Relaxed structures from a DFT study of the reaction MoCl5 → MoCl4* + Cl* (dissociative adsorption) on bare W(110)

They can include metastable forms and reference structures, such as a clean host or a free molecule. Learned potentials proposed many of the starting structures, and made any amorphous part.

A slab (Cl5MoW64), relaxed in r2SCAN+rVV10 with the first 32 atoms held:
70
Lattice="10.9511 0 0 -3.6504 10.3248 0 0 0 27.5" pbc="T T F"
W 0.913 1.291 6
W 3.65 1.291 6
W 6.388 1.291 6
W 9.126 1.291 6
W 0 3.872 6
W 2.738 3.872 6
W 5.475 3.872 6
W 8.213 3.872 6
W -0.913 6.453 6
W 1.825 6.453 6
W 4.563 6.453 6
W 7.301 6.453 6
W -1.825 9.034 6
W 0.913 9.034 6
W 3.65 9.034 6
W 6.388 9.034 6
W 0 0 8.235
W 2.738 0 8.235
W 5.476 0 8.235
W 8.213 0 8.235
W -0.913 2.581 8.235
W 1.825 2.581 8.235
W 4.563 2.581 8.235
W 7.301 2.581 8.235
W -1.825 5.162 8.235
W 0.913 5.162 8.235
W 3.65 5.162 8.235
W 6.388 5.162 8.235
W -2.738 7.744 8.235
W 0 7.744 8.235
W 2.738 7.744 8.235
W 5.475 7.744 8.235
W 0.922 1.27 10.496
W 3.645 1.287 10.481
W 6.395 1.309 10.473
W 9.131 1.293 10.489
W 0.016 3.861 10.488
W 2.751 3.865 10.506
W 5.494 3.893 10.465
W 8.227 3.868 10.47
W -0.911 6.44 10.451
W 1.825 6.448 10.482
W 4.566 6.461 10.461
W 7.3 6.451 10.485
W -1.845 9.014 10.463
W 0.896 9.04 10.478
W 3.645 9.041 10.469
W 6.379 9.038 10.472
W -0.909 2.596 12.624
W -1.812 5.149 12.63
W 6.382 5.169 12.604
W 2.78 7.736 12.602
W 5.466 7.745 12.631
W 8.2 7.71 12.6
W 4.55 10.307 12.626
W 10.93 0.029 12.703
W 4.616 2.606 12.669
W 7.311 2.551 12.712
W 0.853 5.221 12.656
W 3.685 5.174 12.681
W 0.01 7.707 12.651
W -0.967 10.282 12.674
W 1.813 10.301 12.654
W 1.912 2.572 12.753
Cl 2.111 4.457 14.581
Mo 3.591 1.347 14.711
Cl 0.674 9.308 14.701
Cl 1.284 0.04 14.907
Cl 5.878 2.601 14.906
Cl 3.139 2.179 16.832

A slab (Cl5MoW64, net moment 0.8 μB), relaxed in r2SCAN+rVV10 with the first 32 atoms held:
70
Lattice="10.9511 0 0 -3.6504 10.3248 0 0 0 27.5" pbc="T T F"
W 0.913 1.291 6
W 3.65 1.291 6
W 6.388 1.291 6
W 9.126 1.291 6
W 0 3.872 6
W 2.738 3.872 6
W 5.475 3.872 6
W 8.213 3.872 6
W -0.913 6.453 6
W 1.825 6.453 6
W 4.563 6.453 6
W 7.301 6.453 6
W -1.825 9.034 6
W 0.913 9.034 6
W 3.65 9.034 6
W 6.388 9.034 6
W 0 0 8.235
W 2.738 0 8.235
W 5.476 0 8.235
W 8.213 0 8.235
W -0.913 2.581 8.235
W 1.825 2.581 8.235
W 4.563 2.581 8.235
W 7.301 2.581 8.235
W -1.825 5.162 8.235
W 0.913 5.162 8.235
W 3.65 5.162 8.235
W 6.388 5.162 8.235
W -2.738 7.744 8.235
W 0 7.744 8.235
W 2.738 7.744 8.235
W 5.475 7.744 8.235
W 0.903 1.267 10.455
W 3.642 1.279 10.488
W 6.382 1.295 10.479
W 9.112 1.3 10.473
W 0.013 3.865 10.482
W 2.725 3.88 10.466
W 5.484 3.883 10.487
W 8.216 3.886 10.473
W -0.888 6.436 10.489
W 1.836 6.443 10.481
W 4.582 6.47 10.455
W 7.315 6.451 10.477
W -1.818 9.021 10.477
W 0.9 9.027 10.473
W 3.636 9.044 10.473
W 6.386 9.036 10.489
W 4.503 2.623 12.632
W 9.997 2.564 12.614
W 9.122 5.143 12.628
W -2.717 7.729 12.626
W 0.017 7.754 12.629
W 2.739 7.788 12.615
W 5.476 7.768 12.606
W 4.595 10.302 12.641
W 7.278 10.316 12.606
W 5.477 0.003 12.671
W 1.776 2.543 12.654
W 7.299 2.579 12.671
W 3.67 5.221 12.654
W 6.412 5.158 12.691
W -0.9 10.304 12.692
W 0.954 5.133 12.813
Cl 5.84 1.68 14.54
Cl 2.033 1.284 14.847
Mo 3.023 3.672 14.796
Cl 4.95 5.402 14.845
Cl 1.06 5.054 15.253
Cl 3.754 3.154 16.95

A slab (Cl5MoW64, net moment 0.9 μB), relaxed in r2SCAN+rVV10 with the first 32 atoms held:
70
Lattice="10.9511 0 0 -3.6504 10.3248 0 0 0 27.5" pbc="T T F"
W 0.913 1.291 6
W 3.65 1.291 6
W 6.388 1.291 6
W 9.126 1.291 6
W 0 3.872 6
W 2.738 3.872 6
W 5.475 3.872 6
W 8.213 3.872 6
W -0.913 6.453 6
W 1.825 6.453 6
W 4.563 6.453 6
W 7.301 6.453 6
W -1.825 9.034 6
W 0.913 9.034 6
W 3.65 9.034 6
W 6.388 9.034 6
W 0 0 8.235
W 2.738 0 8.235
W 5.476 0 8.235
W 8.213 0 8.235
W -0.913 2.581 8.235
W 1.825 2.581 8.235
W 4.563 2.581 8.235
W 7.301 2.581 8.235
W -1.825 5.162 8.235
W 0.913 5.162 8.235
W 3.65 5.162 8.235
W 6.388 5.162 8.235
W -2.738 7.744 8.235
W 0 7.744 8.235
W 2.738 7.744 8.235
W 5.475 7.744 8.235
W 0.91 1.273 10.462
W 3.642 1.286 10.481
W 6.391 1.287 10.481
W 9.118 1.294 10.473
W -0.004 3.876 10.48
W 2.746 3.876 10.481
W 5.479 3.889 10.462
W 8.222 3.869 10.472
W 1.84 6.446 10.491
W -0.903 6.45 10.476
W 4.561 6.458 10.472
W 7.305 6.456 10.478
W -1.823 9.029 10.472
W 0.898 9.041 10.491
W 3.64 9.037 10.476
W 6.384 9.031 10.478
W 1.806 2.555 12.615
W 4.582 2.61 12.616
W 6.404 5.179 12.607
W 9.097 5.169 12.638
W -2.732 7.735 12.624
W -0.006 7.737 12.63
W 2.743 7.752 12.63
W 5.47 7.752 12.624
W 4.593 10.317 12.638
W 7.285 10.309 12.607
W 7.343 2.587 12.663
W 9.995 2.575 12.661
W 0.858 5.175 12.664
W 1.88 10.312 12.665
W 3.674 5.167 12.778
W -0.934 10.322 12.778
Cl 5.638 1.719 14.72
Cl 0.767 3.447 14.73
Mo 3.197 2.591 14.844
Cl 2.605 0.207 15.175
Cl 3.784 4.972 15.176
Cl 3.215 2.585 17.236

A slab (Cl5MoW64), relaxed in r2SCAN+rVV10 with the first 32 atoms held:
70
Lattice="10.9511 0 0 -3.6504 10.3248 0 0 0 27.5" pbc="T T F"
W 0.913 1.291 6
W 3.65 1.291 6
W 6.388 1.291 6
W 9.126 1.291 6
W 0 3.872 6
W 2.738 3.872 6
W 5.476 3.872 6
W 8.213 3.872 6
W -0.913 6.453 6
W 1.825 6.453 6
W 4.563 6.453 6
W 7.301 6.453 6
W -1.825 9.034 6
W 0.913 9.034 6
W 3.65 9.034 6
W 6.388 9.034 6
W 0 0 8.235
W 2.738 0 8.235
W 5.476 0 8.235
W 8.213 0 8.235
W -0.913 2.581 8.235
W 1.825 2.581 8.235
W 4.563 2.581 8.235
W 7.301 2.581 8.235
W -1.825 5.162 8.235
W 0.913 5.162 8.235
W 3.65 5.162 8.235
W 6.388 5.162 8.235
W -2.738 7.744 8.235
W 0 7.744 8.235
W 2.738 7.744 8.235
W 5.476 7.744 8.235
W -0.896 6.463 10.448
W 0.911 1.278 10.469
W 3.628 1.27 10.471
W 6.376 1.277 10.472
W 9.118 1.292 10.479
W 0.006 3.87 10.479
W 2.742 3.863 10.5
W 5.47 3.877 10.499
W 8.214 3.881 10.476
W 1.849 6.441 10.493
W 4.581 6.45 10.511
W 7.314 6.471 10.456
W -1.838 9.032 10.466
W 0.906 9.035 10.469
W 3.655 9.032 10.481
W 6.389 9.039 10.465
W 0.005 0.002 12.627
W 8.205 0.033 12.628
W -0.89 2.53 12.609
W -1.785 5.161 12.644
W 0.844 5.2 12.649
W 0.006 7.723 12.604
W 2.665 7.792 12.642
W 8.201 7.75 12.6
W 2.709 0.023 12.658
W 1.818 2.602 12.67
W 4.603 2.562 12.682
W 7.304 2.559 12.717
W 6.426 5.204 12.674
W 5.503 7.753 12.681
W 1.872 10.26 12.667
W 3.735 5.104 12.872
Cl 4.148 0.605 14.623
Mo 5.488 3.886 14.631
Cl 1.953 4.256 14.604
Cl 3.94 7.06 14.594
Cl 7.932 4.17 14.659
Cl 4.586 4.006 16.75

A slab (Cl5MoW64, net moment 0.5 μB), relaxed in r2SCAN+rVV10 with the first 32 atoms held:
70
Lattice="10.9511 0 0 -3.6504 10.3248 0 0 0 27.5" pbc="T T F"
W 0.913 1.291 6
W 3.65 1.291 6
W 6.388 1.291 6
W 9.126 1.291 6
W 0 3.872 6
W 2.738 3.872 6
W 5.475 3.872 6
W 8.213 3.872 6
W -0.913 6.453 6
W 1.825 6.453 6
W 4.563 6.453 6
W 7.301 6.453 6
W -1.825 9.034 6
W 0.913 9.034 6
W 3.65 9.034 6
W 6.388 9.034 6
W 0 0 8.235
W 2.738 0 8.235
W 5.476 0 8.235
W 8.213 0 8.235
W -0.913 2.581 8.235
W 1.825 2.581 8.235
W 4.563 2.581 8.235
W 7.301 2.581 8.235
W -1.825 5.162 8.235
W 0.913 5.162 8.235
W 3.65 5.162 8.235
W 6.388 5.162 8.235
W -2.738 7.744 8.235
W 0 7.744 8.235
W 2.738 7.744 8.235
W 5.475 7.744 8.235
W 0.913 1.295 10.483
W 3.638 1.296 10.488
W 6.375 1.28 10.456
W 9.129 1.282 10.47
W -0.006 3.88 10.49
W 2.749 3.873 10.487
W 5.479 3.856 10.483
W 8.21 3.891 10.477
W 1.826 6.447 10.471
W -0.905 6.453 10.47
W 4.558 6.457 10.476
W 7.313 6.461 10.466
W -1.826 9.042 10.489
W 0.905 9.035 10.478
W 3.655 9.028 10.467
W 6.373 9.038 10.465
W 7.294 2.561 12.632
W 10.031 2.575 12.62
W 0.909 5.157 12.632
W 3.606 5.214 12.647
W 6.382 5.185 12.636
W -2.729 7.747 12.596
W -0.006 7.737 12.627
W 2.718 7.763 12.627
W 5.458 7.781 12.645
W 1.816 10.315 12.598
W 1.802 2.589 12.667
W 4.562 2.576 12.743
W -3.649 10.322 12.659
W -0.873 10.286 12.665
W 4.594 10.31 12.656
W -1.822 5.177 12.772
Cl 1.505 0.882 14.594
Mo 6.816 3.843 14.731
Cl 8.293 1.744 14.827
Cl 5.313 5.913 14.813
Cl 4.792 2.601 15.254
Cl 8.839 5.096 15.268

A slab (Cl5MoW64, net moment 0.1 μB), relaxed in r2SCAN+rVV10 with the first 32 atoms held:
70
Lattice="10.9511 0 0 -3.6504 10.3248 0 0 0 27.5" pbc="T T F"
W 0.913 1.291 6
W 3.65 1.291 6
W 6.388 1.291 6
W 9.126 1.291 6
W 0 3.872 6
W 2.738 3.872 6
W 5.476 3.872 6
W 8.213 3.872 6
W -0.913 6.453 6
W 1.825 6.453 6
W 4.563 6.453 6
W 7.301 6.453 6
W -1.825 9.034 6
W 0.913 9.034 6
W 3.65 9.034 6
W 6.388 9.034 6
W 0 0 8.235
W 2.738 0 8.235
W 5.476 0 8.235
W 8.213 0 8.235
W -0.913 2.581 8.235
W 1.825 2.581 8.235
W 4.563 2.581 8.235
W 7.301 2.581 8.235
W -1.825 5.162 8.235
W 0.913 5.162 8.235
W 3.65 5.162 8.235
W 6.388 5.162 8.235
W -2.738 7.744 8.235
W 0 7.744 8.235
W 2.738 7.744 8.235
W 5.476 7.744 8.235
W 0.908 1.295 10.475
W 3.663 1.297 10.484
W 6.393 1.297 10.452
W 9.131 1.286 10.469
W 0.007 3.875 10.473
W 2.749 3.868 10.485
W 5.477 3.874 10.488
W 8.213 3.877 10.49
W 7.305 6.444 10.488
W -0.898 6.451 10.466
W 1.814 6.459 10.488
W 4.559 6.451 10.473
W -1.832 9.019 10.463
W 0.9 9.028 10.486
W 3.654 9.029 10.477
W 6.38 9.034 10.464
W 5.499 0.02 12.63
W -0.898 2.559 12.628
W 7.328 2.567 12.627
W -1.797 5.147 12.649
W 0.899 5.146 12.633
W 3.655 5.165 12.635
W 5.515 7.734 12.631
W 8.205 7.74 12.599
W -0.925 10.306 12.625
W 8.259 0.01 12.655
W 1.771 2.603 12.664
W 6.343 5.197 12.665
W 2.806 7.722 12.662
W 7.266 10.32 12.665
W 4.558 2.585 12.751
W -0.009 7.727 12.756
Cl 7.636 4.261 14.565
Cl 1.649 0.814 14.748
Mo 0.454 10.306 14.704
Cl 2.901 9.472 14.758
Cl 4.608 2.305 15.256
Cl -0.098 7.998 15.252
